Relaxed surfaces of PbSiO4 (I41/amd)

Miller indices refer to the conventional cell with roughly a = 6.9 Å, c = 6.1 Å. A slab's termination, or an adsorbate's site, needn't be the most stable one. Unless it was free, the lattice is the bulk crystal's, which may come from another functional.

A (312) slab (48 O, 12 Pb and 12 Si atoms), relaxed in r2SCAN:
72
Lattice="5.6662 0 0 1.0278 14.05 0 0 0 24.921" pbc="T T F"
Pb 2.549 3.262 7.143
O 1.462 12.642 7.168
O 3.723 10.682 7.296
O 5.492 1.323 7.498
O 4.633 9.821 7.678
Si 6.378 13.781 8
O 0.292 3.829 8.175
O 5.138 6.442 8.369
O 4.886 13.493 8.642
O 3.516 4.292 8.707
Si 0.34 2.243 8.789
Si 4.994 4.97 8.946
Pb 2.781 11.963 8.89
O 1.957 2.175 9.016
Pb 3.94 8.16 9.003
O 2.191 6.901 9.121
O 1.651 13.884 9.397
O 2.436 9.773 9.657
O 4.98 1.987 10.004
O 5.466 9.089 10.319
O 0.908 11.595 10.311
O 5.094 4.689 10.556
Si 1.121 10.01 10.602
Si 2.248 6.553 10.702
Pb 3.347 3.117 10.774
Pb 5.592 13.548 10.76
O 3.765 12.17 10.9
O 2.261 4.935 11.045
O 3.601 7.394 11.109
O 3.064 0.934 11.496
O 0.93 6.834 11.616
O 0.419 0.254 12.146
O 1.56 2.747 12.13
O 1.274 9.614 12.199
Pb 5.152 8.188 12.444
Si 1.748 1.158 12.451
Pb 0.514 4.694 12.477
Si 3.918 11.723 12.47
O 4.392 3.268 12.722
O 4.106 10.134 12.791
O 5.248 12.628 12.775
O 4.736 6.048 13.305
O 2.602 11.948 13.425
O 2.065 5.488 13.812
O 3.405 7.947 13.876
O 1.902 0.712 14.021
Pb 2.32 9.765 14.147
Si 3.418 6.329 14.219
Pb 1.102 13.384 14.161
Si 4.545 2.872 14.319
O 6.238 8.193 14.365
O 4.759 1.287 14.61
O 5.867 3.793 14.602
O 6.353 10.894 14.917
O 3.23 3.109 15.264
O 5.043 13.048 15.524
O 3.475 5.981 15.8
Pb 1.726 4.722 15.918
O 3.71 10.707 15.905
Pb 2.885 0.919 16.031
Si 0.672 7.911 15.975
Si 5.326 10.638 16.132
O 2.15 8.59 16.214
O 1.808 13.439 16.279
O 0.528 6.439 16.552
O 5.374 9.053 16.746
Si 5.982 13.151 16.921
O 1.033 3.061 17.243
O 5.84 11.558 17.423
O 1.943 2.2 17.625
O 4.204 0.24 17.753
Pb 3.118 9.619 17.778

A (112) slab (40 O, 10 Pb and 10 Si atoms), relaxed in r2SCAN:
60
Lattice="5.6662 0 0 0 9.5128 0 0 0 27.5294" pbc="T T F"
O 4.345 0.281 7.361
O 1.512 9.232 7.361
O 5.229 1.343 7.847
O 2.396 8.17 7.847
Si 0.982 0.791 8.534
Pb 3.644 3.538 8.5
Pb 0.811 5.975 8.5
Si 3.815 8.722 8.534
O 1.925 2.02 8.873
O 4.758 7.493 8.873
O 5.532 4.351 9.758
O 2.699 5.162 9.758
O 0.77 0.114 9.981
O 3.603 9.399 9.981
O 3.956 2.681 10.649
O 1.123 6.832 10.649
Si 5.278 3.541 11.122
Si 2.445 5.971 11.122
Pb 2.444 1.227 11.221
Pb 5.277 8.286 11.221
O 0.885 2.641 11.649
O 3.719 6.872 11.649
O 4.282 0.34 12.398
O 1.449 9.172 12.398
O 5.148 4.409 12.525
O 2.315 5.103 12.525
O 2.821 2.089 13.293
O 5.654 7.423 13.293
Si 4.118 1.203 13.765
Pb 1.285 3.597 13.765
Pb 4.118 5.915 13.765
Si 1.285 8.31 13.765
O 5.415 2.089 14.236
O 2.582 7.423 14.236
O 3.088 4.409 15.004
O 0.255 5.103 15.004
O 3.954 0.34 15.132
O 1.121 9.172 15.132
O 1.684 2.641 15.881
O 4.517 6.872 15.881
Pb 0.125 1.227 16.309
Pb 2.959 8.286 16.309
Si 2.958 3.541 16.407
Si 0.125 5.971 16.407
O 4.279 2.681 16.88
O 1.446 6.832 16.88
O 1.799 0.114 17.548
O 4.633 9.399 17.548
O 2.704 4.351 17.771
O 5.537 5.162 17.771
O 0.644 2.02 18.656
O 3.477 7.493 18.656
Si 1.587 0.791 18.996
Pb 4.592 3.538 19.029
Pb 1.759 5.975 19.029
Si 4.42 8.722 18.996
O 3.007 1.343 19.682
O 0.174 8.17 19.682
O 3.891 0.281 20.168
O 1.058 9.232 20.168
